Relaxed structures from a DFT study of interstitial Mo inside the layer in free-standing monolayer 2H-MoSe2

They can include metastable forms and reference structures, such as a clean host or a free molecule. Learned potentials proposed many of the starting structures, and made any amorphous part.

A slab (Mo37Se72, charge +2), relaxed in rev-vdW-DF2:
109
Lattice="19.8217 0 0 -9.9108 17.1661 0 0 0 19" pbc="T T F"
Se -1.651 5.003 7.692
Se -8.056 16.098 7.693
Se 4.755 16.097 7.694
Se 0.04 1.932 7.844
Se 3.34 1.905 7.831
Se 6.624 1.916 7.821
Se 9.897 1.916 7.821
Se 13.181 1.904 7.832
Se 16.479 1.931 7.845
Se 1.667 4.802 7.831
Se 4.969 4.777 7.828
Se 8.26 4.777 7.821
Se 11.551 4.777 7.828
Se 14.853 4.802 7.831
Se 3.319 7.641 7.821
Se 6.614 7.628 7.821
Se 9.906 7.628 7.821
Se 13.202 7.641 7.82
Se -3.324 7.696 7.822
Se 0.023 7.696 7.822
Se -4.949 10.495 7.816
Se -1.651 10.509 7.819
Se 1.648 10.495 7.816
Se 4.955 10.475 7.821
Se 8.26 10.478 7.829
Se 11.565 10.475 7.821
Se -6.561 13.302 7.823
Se -3.288 13.345 7.819
Se -0.013 13.345 7.819
Se 3.259 13.302 7.823
Se 6.587 13.326 7.832
Se 9.933 13.326 7.831
Se -4.887 16.201 7.822
Se -1.651 16.208 7.816
Se 1.586 16.2 7.823
Se 8.26 16.169 7.846
Mo 6.64 0.007 9.5
Mo 9.88 0.007 9.501
Mo 18.171 0.956 9.5
Mo 1.717 2.899 9.499
Mo 4.978 2.863 9.5
Mo 8.26 2.874 9.5
Mo 11.542 2.862 9.5
Mo 14.803 2.9 9.5
Mo -1.65 3.375 9.499
Mo 3.315 5.743 9.5
Mo 6.616 5.728 9.5
Mo 9.905 5.728 9.5
Mo 13.205 5.743 9.5
Mo -3.302 5.797 9.5
Mo 0.001 5.798 9.5
Mo -1.651 8.617 9.5
Mo 1.673 8.61 9.5
Mo 4.966 8.579 9.501
Mo 8.26 8.576 9.5
Mo 11.554 8.58 9.5
Mo 14.847 8.61 9.5
Mo -3.301 11.447 9.5
Mo -0.001 11.447 9.501
Mo 3.293 11.416 9.501
Mo 6.597 11.427 9.501
Mo 9.923 11.427 9.5
Mo 13.227 11.416 9.5
Mo 8.26 14.232 9.501
Mo -8.194 14.27 9.5
Mo -4.926 14.291 9.5
Mo -1.651 14.305 9.501
Mo 1.624 14.29 9.501
Mo 4.893 14.27 9.501
Mo -9.466 16.913 9.5
Mo 6.165 16.912 9.501
Mo -6.542 17.131 9.5
Mo 3.241 17.131 9.501
Se 0.04 1.932 11.155
Se 3.339 1.905 11.169
Se 6.624 1.916 11.18
Se 9.897 1.916 11.18
Se 13.181 1.905 11.169
Se 16.48 1.932 11.155
Se 1.666 4.802 11.168
Se 4.969 4.777 11.172
Se 8.26 4.777 11.179
Se 11.552 4.777 11.172
Se 14.854 4.802 11.169
Se 3.318 7.641 11.18
Se 6.614 7.628 11.18
Se 9.906 7.628 11.179
Se 13.202 7.641 11.18
Se -3.324 7.696 11.178
Se 0.023 7.696 11.178
Se -4.949 10.495 11.185
Se -1.651 10.508 11.182
Se 1.647 10.495 11.185
Se 4.955 10.475 11.181
Se 8.26 10.478 11.173
Se 11.565 10.475 11.18
Se -6.561 13.302 11.178
Se -3.289 13.345 11.182
Se -0.013 13.345 11.182
Se 3.259 13.302 11.179
Se 6.587 13.326 11.17
Se 9.933 13.326 11.169
Se -4.887 16.201 11.178
Se -1.651 16.208 11.185
Se 1.586 16.201 11.179
Se 8.26 16.169 11.155
Se -1.651 5.003 11.307
Se -8.056 16.098 11.307
Se 4.755 16.098 11.308

A slab (Mo37Se72, charge +1, net moment 1 μB), relaxed in rev-vdW-DF2:
109
Lattice="19.8217 0 0 -9.9108 17.1661 0 0 0 19" pbc="T T F"
Se 13.009 1.802 7.739
Se -3.307 7.859 7.728
Se -8.062 16.095 7.728
Se 4.761 16.085 7.739
Se 0.15 1.82 7.811
Se 16.299 1.78 7.785
Se 3.359 1.872 7.832
Se 6.605 1.909 7.817
Se 9.84 1.903 7.824
Se 1.646 4.765 7.823
Se 4.957 4.772 7.829
Se 8.255 4.78 7.824
Se 11.571 4.768 7.832
Se -1.652 4.941 7.809
Se 3.308 7.629 7.829
Se 6.61 7.631 7.824
Se 9.912 7.63 7.829
Se 13.224 7.625 7.832
Se -0.003 7.695 7.831
Se -4.962 10.538 7.822
Se 1.652 10.488 7.817
Se 4.963 10.481 7.824
Se 8.26 10.491 7.83
Se 11.558 10.488 7.824
Se -1.635 10.569 7.811
Se -6.57 13.322 7.822
Se -0.016 13.348 7.813
Se 3.264 13.292 7.824
Se -3.291 13.359 7.812
Se 6.61 13.358 7.833
Se 9.913 13.362 7.832
Se -4.88 16.189 7.811
Se -1.663 16.201 7.813
Se 1.553 16.156 7.813
Se 14.972 4.723 7.913
Se 8.273 16.325 7.914
Mo 6.633 -0.001 9.5
Mo 18.186 1.316 9.5
Mo 14.516 2.624 9.499
Mo 11.494 2.836 9.5
Mo 1.736 2.863 9.5
Mo 4.977 2.856 9.5
Mo 8.227 2.871 9.5
Mo 16.842 3.647 9.499
Mo 3.301 5.72 9.5
Mo 6.61 5.73 9.5
Mo 9.914 5.719 9.5
Mo 13.226 5.721 9.499
Mo 0.044 5.794 9.5
Mo -3.222 6.156 9.499
Mo -4.956 8.646 9.5
Mo 1.658 8.604 9.5
Mo 4.963 8.582 9.5
Mo 8.26 8.583 9.5
Mo 11.568 8.583 9.5
Mo -1.668 8.701 9.5
Mo -6.608 11.444 9.5
Mo 3.296 11.411 9.5
Mo 6.606 11.447 9.5
Mo 9.914 11.448 9.5
Mo -3.294 11.479 9.5
Mo 0.012 11.467 9.5
Mo -8.205 14.273 9.5
Mo -4.921 14.296 9.501
Mo -1.654 14.304 9.5
Mo 1.615 14.271 9.5
Mo 4.899 14.257 9.5
Mo 8.263 14.314 9.5
Mo -9.494 17.019 9.5
Mo 6.227 16.979 9.5
Mo -6.513 17.094 9.5
Mo 3.177 17.093 9.5
Mo -0.047 17.151 9.5
Se 14.972 4.723 11.085
Se 8.273 16.325 11.086
Se 0.149 1.821 11.189
Se 16.299 1.781 11.213
Se 3.359 1.872 11.169
Se 6.605 1.909 11.183
Se 9.841 1.903 11.176
Se 1.645 4.765 11.176
Se 4.957 4.773 11.171
Se 8.256 4.78 11.176
Se 11.572 4.768 11.167
Se -1.652 4.941 11.189
Se 3.308 7.629 11.171
Se 6.611 7.631 11.177
Se 9.912 7.63 11.171
Se 13.225 7.625 11.168
Se -0.003 7.695 11.168
Se -4.962 10.537 11.179
Se 1.652 10.487 11.183
Se 4.963 10.481 11.176
Se 8.26 10.491 11.171
Se 11.558 10.487 11.176
Se -1.635 10.568 11.19
Se -6.57 13.322 11.179
Se -0.016 13.347 11.187
Se 3.264 13.292 11.177
Se -3.291 13.359 11.189
Se 6.61 13.358 11.168
Se 9.912 13.362 11.168
Se -4.88 16.189 11.19
Se -1.663 16.201 11.187
Se 1.554 16.156 11.187
Se 13.009 1.803 11.26
Se -3.307 7.858 11.271
Se -8.063 16.095 11.272
Se 4.761 16.086 11.261

A slab (Mo37Se72), relaxed in rev-vdW-DF2:
109
Lattice="19.8217 0 0 -9.9108 17.1661 0 0 0 19" pbc="T T F"
Se 12.993 1.796 7.74
Se -3.293 7.835 7.732
Se -8.076 16.119 7.732
Se 4.748 16.076 7.74
Se 16.258 1.756 7.79
Se 0.112 1.885 7.834
Se 3.35 1.888 7.829
Se 6.602 1.906 7.816
Se 9.832 1.897 7.823
Se 1.693 4.792 7.817
Se 4.975 4.773 7.83
Se 8.261 4.778 7.825
Se 11.572 4.763 7.834
Se -1.615 4.877 7.834
Se 3.318 7.644 7.83
Se 6.618 7.635 7.825
Se 9.919 7.63 7.831
Se 13.231 7.619 7.834
Se 0.006 7.68 7.829
Se -4.959 10.529 7.824
Se 1.648 10.487 7.816
Se 4.964 10.488 7.825
Se 8.264 10.496 7.831
Se 11.562 10.49 7.825
Se -1.635 10.556 7.813
Se -6.576 13.329 7.824
Se -0.024 13.343 7.813
Se 3.255 13.288 7.822
Se -3.297 13.355 7.813
Se 6.607 13.362 7.834
Se 9.911 13.37 7.834
Se 1.544 16.15 7.814
Se -4.89 16.194 7.813
Se -1.671 16.197 7.813
Se 14.974 4.722 7.913
Se 8.272 16.329 7.913
Mo 6.629 -0.002 9.5
Mo 18.154 1.326 9.501
Mo 14.494 2.628 9.5
Mo 11.48 2.83 9.5
Mo 1.747 2.91 9.5
Mo 4.982 2.852 9.5
Mo 8.225 2.866 9.5
Mo 16.834 3.614 9.5
Mo 3.33 5.737 9.5
Mo 6.623 5.732 9.5
Mo 9.918 5.718 9.5
Mo 13.228 5.713 9.5
Mo 0.09 5.781 9.5
Mo -3.204 6.13 9.5
Mo -4.946 8.635 9.5
Mo 1.658 8.611 9.5
Mo 4.972 8.591 9.5
Mo 8.266 8.587 9.5
Mo 11.574 8.584 9.5
Mo -1.66 8.687 9.5
Mo -6.606 11.445 9.5
Mo 3.291 11.412 9.5
Mo -3.294 11.474 9.5
Mo 0.009 11.464 9.5
Mo 6.607 11.452 9.5
Mo 9.918 11.453 9.5
Mo 4.887 14.249 9.5
Mo -8.209 14.287 9.5
Mo -4.925 14.299 9.5
Mo -1.66 14.3 9.5
Mo 1.606 14.267 9.5
Mo 8.258 14.32 9.5
Mo -9.507 17.048 9.5
Mo 6.219 16.959 9.5
Mo -6.522 17.107 9.5
Mo -0.056 17.146 9.5
Mo 3.163 17.085 9.5
Se 14.975 4.721 11.088
Se 8.273 16.328 11.088
Se 16.257 1.756 11.21
Se 0.112 1.885 11.166
Se 3.35 1.888 11.171
Se 6.602 1.906 11.184
Se 9.832 1.897 11.178
Se 1.693 4.792 11.183
Se 4.975 4.773 11.17
Se 8.261 4.777 11.175
Se 11.572 4.762 11.167
Se -1.615 4.877 11.166
Se 3.318 7.644 11.17
Se 6.618 7.635 11.175
Se 9.918 7.631 11.169
Se 13.231 7.619 11.166
Se 0.007 7.68 11.171
Se -4.959 10.529 11.176
Se 1.648 10.487 11.184
Se 4.964 10.488 11.175
Se 8.264 10.496 11.169
Se 11.562 10.49 11.175
Se -1.635 10.556 11.187
Se -6.576 13.329 11.176
Se -0.024 13.343 11.187
Se 3.255 13.288 11.178
Se -3.297 13.355 11.186
Se 6.607 13.362 11.166
Se 9.911 13.37 11.166
Se 1.543 16.15 11.187
Se -4.89 16.194 11.187
Se -1.671 16.197 11.187
Se 12.993 1.796 11.261
Se -3.293 7.835 11.268
Se -8.076 16.119 11.268
Se 4.748 16.076 11.261

A slab (Mo37Se72, charge -1, net moment 1 μB), relaxed in rev-vdW-DF2:
109
Lattice="19.8217 0 0 -9.9108 17.1661 0 0 0 19" pbc="T T F"
Se 12.983 1.797 7.736
Se -3.293 7.841 7.732
Se -8.072 16.117 7.732
Se 4.744 16.069 7.735
Se 16.253 1.756 7.799
Se 0.123 1.886 7.846
Se 3.36 1.885 7.822
Se 6.604 1.904 7.817
Se 9.824 1.885 7.817
Se 1.692 4.793 7.825
Se 4.978 4.774 7.831
Se 8.266 4.776 7.826
Se 11.58 4.752 7.841
Se -1.61 4.888 7.847
Se 3.319 7.647 7.832
Se 6.621 7.638 7.827
Se 9.924 7.628 7.833
Se 13.237 7.62 7.833
Se 0.008 7.691 7.822
Se -4.959 10.532 7.822
Se 1.646 10.491 7.817
Se 4.965 10.494 7.826
Se 8.264 10.503 7.832
Se 11.562 10.491 7.827
Se -1.638 10.558 7.814
Se -6.574 13.329 7.822
Se -0.032 13.342 7.809
Se 3.241 13.289 7.817
Se -3.3 13.355 7.812
Se 6.602 13.375 7.84
Se 9.912 13.376 7.832
Se -4.891 16.193 7.814
Se -1.677 16.191 7.809
Se 1.543 16.151 7.823
Se 14.983 4.721 7.912
Se 8.275 16.339 7.912
Mo 18.15 1.326 9.5
Mo 14.48 2.635 9.5
Mo 4.985 2.849 9.5
Mo 11.465 2.801 9.5
Mo 1.77 2.9 9.5
Mo 8.227 2.862 9.5
Mo 16.829 3.613 9.5
Mo 3.334 5.74 9.5
Mo 6.627 5.732 9.5
Mo 9.921 5.715 9.5
Mo 13.241 5.717 9.5
Mo 0.092 5.807 9.5
Mo -3.211 6.136 9.5
Mo -4.94 8.645 9.5
Mo 1.655 8.617 9.5
Mo 4.973 8.596 9.5
Mo 8.271 8.59 9.5
Mo 11.579 8.584 9.5
Mo -1.657 8.689 9.5
Mo -6.604 11.447 9.5
Mo 3.288 11.417 9.5
Mo -3.297 11.476 9.5
Mo 0.005 11.468 9.5
Mo 6.606 11.457 9.5
Mo 9.919 11.458 9.5
Mo -8.201 14.289 9.5
Mo -4.925 14.297 9.5
Mo -1.665 14.298 9.5
Mo 1.594 14.257 9.5
Mo 4.857 14.252 9.5
Mo 8.266 14.331 9.5
Mo 6.219 16.947 9.5
Mo -9.507 17.042 9.5
Mo -6.52 17.109 9.5
Mo -0.072 17.142 9.5
Mo 3.173 17.091 9.5
Mo -3.282 17.16 9.5
Se 14.984 4.72 11.088
Se 8.275 16.338 11.088
Se 16.253 1.756 11.201
Se 0.123 1.886 11.154
Se 3.36 1.885 11.177
Se 6.604 1.903 11.183
Se 9.824 1.885 11.183
Se 1.692 4.793 11.175
Se 4.978 4.773 11.168
Se 8.266 4.776 11.174
Se 11.58 4.752 11.16
Se -1.61 4.888 11.153
Se 3.319 7.648 11.168
Se 6.621 7.638 11.173
Se 9.924 7.628 11.167
Se 13.236 7.62 11.168
Se 0.008 7.691 11.178
Se -4.959 10.533 11.178
Se 1.646 10.491 11.183
Se 4.965 10.494 11.174
Se 8.264 10.503 11.167
Se 11.562 10.491 11.172
Se -1.638 10.558 11.185
Se -6.574 13.329 11.177
Se -0.032 13.342 11.19
Se 3.241 13.289 11.183
Se -3.3 13.355 11.187
Se 6.602 13.374 11.16
Se 9.912 13.376 11.167
Se -4.891 16.192 11.185
Se -1.677 16.191 11.19
Se 1.543 16.15 11.177
Se 12.983 1.797 11.265
Se -3.293 7.841 11.268
Se -8.072 16.117 11.268
Se 4.744 16.069 11.265

A slab (Mo37Se72, charge -2), relaxed in r2SCAN+rVV10:
109
Lattice="19.822 0 0 -9.911 17.1663 0 0 0 19" pbc="T T F"
Se -3.286 7.844 7.749
Se -8.065 16.121 7.749
Se 16.238 1.744 7.818
Se 12.969 1.781 7.751
Se 3.36 1.889 7.836
Se 6.599 1.904 7.833
Se 9.81 1.876 7.828
Se 1.691 4.79 7.841
Se 4.981 4.776 7.848
Se 8.271 4.776 7.843
Se 3.323 7.647 7.848
Se 6.63 7.642 7.845
Se 0.013 7.687 7.835
Se -4.953 10.54 7.834
Se 1.645 10.485 7.833
Se 4.968 10.496 7.843
Se 11.57 10.494 7.844
Se -1.638 10.554 7.833
Se -6.563 13.329 7.834
Se -0.039 13.335 7.825
Se 3.226 13.279 7.828
Se -3.298 13.355 7.826
Se 1.527 16.14 7.84
Se 4.723 16.062 7.751
Se -4.894 16.193 7.833
Se -1.686 16.187 7.825
Se 0.119 1.879 7.872
Se 11.588 4.737 7.865
Se 14.991 4.707 7.92
Se -1.616 4.886 7.871
Se 9.937 7.628 7.851
Se 13.254 7.626 7.85
Se 8.271 10.513 7.851
Se 6.594 13.388 7.865
Se 9.928 13.387 7.851
Se 8.268 16.351 7.921
Mo 18.133 1.309 9.5
Mo 14.462 2.618 9.499
Mo 11.452 2.767 9.5
Mo 1.775 2.9 9.5
Mo 4.983 2.85 9.5
Mo 8.222 2.859 9.5
Mo 16.809 3.604 9.499
Mo 3.334 5.739 9.5
Mo 6.63 5.734 9.5
Mo 9.927 5.712 9.5
Mo 13.25 5.724 9.499
Mo 0.096 5.809 9.5
Mo -3.218 6.137 9.499
Mo 1.657 8.612 9.5
Mo 4.977 8.596 9.5
Mo 8.281 8.595 9.5
Mo 11.592 8.588 9.5
Mo -4.914 8.664 9.5
Mo -1.65 8.682 9.5
Mo 3.284 11.412 9.5
Mo -6.595 11.451 9.5
Mo -3.296 11.482 9.5
Mo 0.003 11.463 9.5
Mo 6.607 11.462 9.5
Mo 9.93 11.466 9.5
Mo 1.583 14.244 9.5
Mo -8.168 14.3 9.5
Mo -4.919 14.292 9.5
Mo -1.67 14.294 9.5
Mo 4.818 14.256 9.5
Mo 8.279 14.334 9.5
Mo 6.194 16.936 9.5
Mo -9.509 17.033 9.5
Mo -6.521 17.118 9.5
Mo -0.087 17.137 9.5
Mo 3.157 17.081 9.5
Mo -3.286 17.159 9.5
Se 0.119 1.879 11.128
Se 11.589 4.737 11.135
Se 14.992 4.706 11.078
Se -1.617 4.885 11.127
Se 9.937 7.628 11.149
Se 13.255 7.626 11.149
Se 8.271 10.513 11.149
Se 6.594 13.388 11.135
Se 9.928 13.387 11.15
Se 8.268 16.351 11.079
Se 16.237 1.745 11.181
Se 12.969 1.781 11.248
Se 3.36 1.889 11.165
Se 6.6 1.904 11.167
Se 9.81 1.876 11.172
Se 1.69 4.791 11.159
Se 4.981 4.776 11.152
Se 8.271 4.776 11.157
Se 3.323 7.647 11.152
Se 6.63 7.642 11.155
Se 0.013 7.686 11.164
Se -4.953 10.54 11.166
Se 1.645 10.485 11.167
Se 4.968 10.496 11.157
Se 11.57 10.494 11.156
Se -1.638 10.553 11.168
Se -6.563 13.329 11.166
Se -0.039 13.335 11.175
Se 3.226 13.279 11.172
Se -3.298 13.355 11.175
Se 1.527 16.141 11.16
Se 4.723 16.062 11.249
Se -4.894 16.193 11.168
Se -1.686 16.187 11.175
Se -3.286 7.843 11.251
Se -8.065 16.121 11.251

A slab (Mo37Se72, charge -2), relaxed in rev-vdW-DF2:
109
Lattice="19.8217 0 0 -9.9108 17.1661 0 0 0 19" pbc="T T F"
Se 12.973 1.792 7.728
Se -3.289 7.843 7.73
Se -8.068 16.119 7.731
Se 4.735 16.061 7.728
Se 16.244 1.748 7.807
Se 3.364 1.884 7.817
Se 6.603 1.902 7.818
Se 9.816 1.875 7.812
Se 11.587 4.74 7.848
Se 1.693 4.792 7.828
Se 4.981 4.773 7.833
Se 8.27 4.775 7.827
Se 3.321 7.649 7.833
Se 6.626 7.64 7.829
Se 9.932 7.627 7.835
Se 13.245 7.622 7.831
Se 0.01 7.694 7.817
Se -4.956 10.534 7.821
Se 1.645 10.49 7.818
Se 4.966 10.497 7.827
Se 8.267 10.51 7.835
Se 11.566 10.492 7.829
Se -1.639 10.556 7.816
Se -6.57 13.329 7.821
Se -0.04 13.338 7.806
Se 3.228 13.285 7.812
Se -3.3 13.354 7.81
Se 6.595 13.387 7.849
Se 9.92 13.382 7.831
Se 1.539 16.147 7.831
Se -4.893 16.191 7.817
Se -1.683 16.185 7.806
Se 0.124 1.886 7.859
Se 14.989 4.715 7.912
Se -1.608 4.887 7.858
Se 8.274 16.345 7.913
Mo 18.139 1.317 9.5
Mo 14.461 2.63 9.499
Mo 4.985 2.846 9.5
Mo 11.454 2.772 9.5
Mo 1.785 2.896 9.5
Mo 8.227 2.859 9.5
Mo 16.818 3.606 9.499
Mo 3.337 5.741 9.5
Mo 6.631 5.732 9.5
Mo 9.924 5.712 9.5
Mo 13.25 5.723 9.5
Mo 0.096 5.82 9.5
Mo -3.216 6.139 9.499
Mo 1.654 8.617 9.5
Mo 4.975 8.598 9.5
Mo 8.277 8.593 9.5
Mo 11.586 8.585 9.5
Mo -4.927 8.651 9.5
Mo -1.654 8.685 9.5
Mo -6.599 11.449 9.5
Mo 3.286 11.417 9.5
Mo -3.297 11.48 9.5
Mo 0.002 11.468 9.5
Mo 6.605 11.46 9.5
Mo 9.924 11.463 9.5
Mo 1.583 14.243 9.5
Mo -8.186 14.296 9.5
Mo -4.922 14.293 9.5
Mo -1.669 14.295 9.5
Mo 4.824 14.255 9.5
Mo 8.278 14.335 9.5
Mo 6.204 16.93 9.5
Mo -9.506 17.034 9.5
Mo -6.52 17.114 9.5
Mo -0.088 17.138 9.5
Mo 3.18 17.094 9.5
Mo -3.282 17.156 9.5
Se 0.124 1.887 11.142
Se 14.99 4.715 11.087
Se -1.608 4.887 11.141
Se 8.274 16.346 11.088
Se 16.243 1.749 11.193
Se 3.364 1.884 11.183
Se 6.604 1.902 11.182
Se 9.816 1.875 11.188
Se 11.588 4.74 11.151
Se 1.693 4.792 11.172
Se 4.981 4.773 11.167
Se 8.271 4.775 11.173
Se 3.321 7.649 11.167
Se 6.626 7.64 11.171
Se 9.932 7.626 11.165
Se 13.245 7.622 11.169
Se 0.01 7.694 11.183
Se -4.956 10.534 11.179
Se 1.645 10.49 11.182
Se 4.966 10.497 11.174
Se 8.267 10.51 11.166
Se 11.566 10.492 11.171
Se -1.639 10.555 11.184
Se -6.57 13.329 11.179
Se -0.04 13.338 11.194
Se 3.228 13.285 11.189
Se -3.3 13.354 11.19
Se 6.595 13.387 11.152
Se 9.92 13.382 11.169
Se 1.539 16.147 11.169
Se -4.893 16.191 11.184
Se -1.683 16.185 11.194
Se 12.974 1.792 11.272
Se -3.289 7.842 11.27
Se -8.067 16.119 11.27
Se 4.735 16.061 11.272
